Relaxed point defects in Be2SnSiP4 (I-4)

Each is one defect in a periodic cell, named by the atoms that it adds and removes. Nearby atoms may have rearranged, and its site needn't be the most stable one. Unless it was free, the lattice is the bulk crystal's, which may come from another functional.

One interstitial Ni atom (Be12NiP24Si6Sn6, charge +3, atomic moments summing to 1 μB), loosely relaxed in r2SCAN:
49
Lattice="2.631 -7.893 -5.2694 2.631 7.893 -5.2694 7.893 -2.631 5.2694" pbc="T T T"
Be 5.34 -2.533 -7.831
P 3.819 -3.864 -6.678
P 3.863 1.422 -6.708
P 6.713 -1.455 -6.649
Be 2.716 2.558 -5.34
Sn 5.286 -5.296 -5.247
Be 7.888 -2.64 -5.244
Sn 5.276 0.001 -5.231
Sn 10.503 0.002 -5.222
Be 2.662 7.845 -5.25
P 3.785 -6.722 -3.871
P 11.988 -3.897 -3.9
P 6.746 -3.84 -3.866
P 3.807 -1.457 -3.873
P 6.774 1.429 -3.854
P 3.875 3.762 -3.944
P 9.053 -1.461 -3.848
Si 5.28 -7.882 -2.628
Be 2.648 -5.269 -2.635
Be 7.901 -5.259 -2.618
Si 5.273 -2.653 -2.627
Si 10.516 -2.678 -2.62
Be 2.703 -0.014 -2.611
Be 7.9 -0.047 -2.602
Si 5.274 2.58 -2.612
Be 7.891 5.23 -2.645
P 6.482 -6.414 -1.401
P 4.065 -4.132 -1.405
P 9.314 -4.122 -1.381
P 6.464 -1.166 -1.397
P 1.235 -1.131 -1.421
P 4.083 1.128 -1.373
P 9.316 1.176 -1.366
P 6.403 4.145 -1.443
P 9.25 -9.446 -1.337
Sn 7.783 2.673 -0.069
Be 5.283 -5.261 0.012
Be 10.504 -5.222 0.027
Sn 2.678 -2.591 -0.019
Sn 7.89 -2.621 0.009
Be 5.293 -0.034 0.022
P 9.388 -6.468 1.406
P 6.436 -4.075 1.41
P 4.122 -1.194 1.418
P 6.429 1.166 1.424
Ni 9.481 1.266 1.43
P 9.367 -1.197 1.465
Si 7.926 -5.25 2.646
Si 7.809 -0.1 2.721

One interstitial Ni atom (Be32NiP64Si16Sn16), relaxed in r2SCAN:
129
Lattice="10.524 10.524 0 -10.524 10.524 0 0 10.524 10.5389" pbc="T T T"
Sn -7.899 13.138 0.001
P -1.161 4.061 1.385
P -4.11 6.467 1.4
P 1.146 6.465 1.4
P -6.409 9.338 1.397
P -1.158 9.327 1.386
P 4.098 9.325 1.387
P -9.383 11.715 1.406
P -4.108 11.733 1.403
P 1.147 11.731 1.4
P 6.406 11.731 1.396
P -6.43 14.581 1.389
P -1.155 14.598 1.39
P 4.106 14.588 1.382
P -4.133 16.975 1.418
P 1.158 16.989 1.402
P -1.175 19.837 1.382
Be -0.003 2.638 2.629
Si -2.633 5.264 2.629
Si 2.621 5.262 2.631
Be -5.255 7.906 2.632
Be 0.001 7.905 2.63
Be 5.252 7.903 2.635
Si -7.899 10.528 2.632
Si -2.632 10.529 2.631
Si 2.622 10.527 2.63
Si 7.879 10.529 2.626
Be -5.262 13.166 2.632
Be 0 13.169 2.63
Be 5.262 13.168 2.63
Si -2.636 15.785 2.631
Si 2.635 15.788 2.627
Be -0.001 18.426 2.621
P -1.424 6.737 3.869
P -3.823 9.047 3.864
P 1.435 9.046 3.865
P -6.689 11.999 3.869
P -1.423 12 3.87
P 3.837 11.998 3.865
P -9.092 14.304 3.863
P -3.824 14.305 3.864
P 1.441 14.307 3.858
P 6.7 14.308 3.861
P -6.693 17.257 3.872
P -1.424 17.259 3.862
P 3.835 17.267 3.863
P -3.825 19.566 3.857
P 1.433 19.568 3.856
P -1.432 22.523 3.866
Be -2.626 7.898 5.263
Be 2.633 7.896 5.266
Sn -0.003 10.513 5.273
Sn 5.268 10.519 5.259
Be -7.89 13.16 5.263
Be -2.627 13.157 5.264
Be 2.638 13.16 5.26
Be 7.896 13.161 5.263
Sn -10.52 15.783 5.27
Sn -5.262 15.777 5.265
Sn 0.003 15.776 5.261
Sn 5.257 15.778 5.259
Be -2.623 18.421 5.258
Be 2.628 18.42 5.259
Sn -0.003 21.042 5.261
Sn 5.263 21.042 5.266
P -3.785 17.217 6.648
P 6.724 17.223 6.65
P -1.49 9.092 6.676
P -3.791 11.956 6.658
P 1.477 11.958 6.653
P -6.747 14.36 6.672
P -1.48 14.357 6.67
P 3.779 14.358 6.67
P -9.049 17.221 6.661
P 1.469 17.216 6.656
P -6.737 19.62 6.666
P -1.482 19.621 6.669
P 3.771 19.623 6.665
P -3.789 22.481 6.655
P 1.468 22.483 6.654
P -1.488 24.888 6.672
Si -0.002 7.9 7.898
Be -2.631 10.535 7.896
Be 2.684 10.567 7.877
Si -5.269 13.157 7.897
Si -0.003 13.152 7.898
Si 5.259 13.16 7.897
Be -7.896 15.797 7.897
Be -2.629 15.795 7.896
Be 2.628 15.794 7.9
Be 7.848 15.779 7.883
Si -5.257 18.418 7.893
Si -0.005 18.419 7.898
Si 5.246 18.422 7.893
Be -2.628 21.061 7.9
Be 2.628 21.063 7.898
Si -0.008 23.687 7.898
P -1.194 11.666 9.13
P -4.054 14.627 9.133
P 1.206 14.622 9.139
P -6.443 16.927 9.119
P -1.193 16.935 9.129
P 4.064 16.938 9.131
P -9.281 19.942 9.095
P -4.053 19.89 9.137
P 1.204 19.893 9.135
P 6.453 19.902 9.126
P -6.44 22.209 9.137
P -1.195 22.205 9.132
P 4.063 22.202 9.131
P -4.068 25.151 9.142
P 1.202 25.161 9.137
P -1.219 27.418 9.106
Ni 0.011 28.969 10.261
Sn -2.627 13.144 10.529
Be -5.25 15.787 10.53
Be 0.004 15.786 10.531
Be 5.253 15.785 10.536
Sn -7.843 18.418 10.523
Sn -2.625 18.409 10.534
Sn 2.628 18.41 10.534
Sn 7.836 18.396 10.524
Be -10.519 21.037 10.526
Be -5.247 21.056 10.535
Be 0.004 21.054 10.531
Be 5.258 21.054 10.532
Sn -2.626 23.681 10.537
Sn 2.629 23.677 10.533
Be 0.004 26.322 10.53
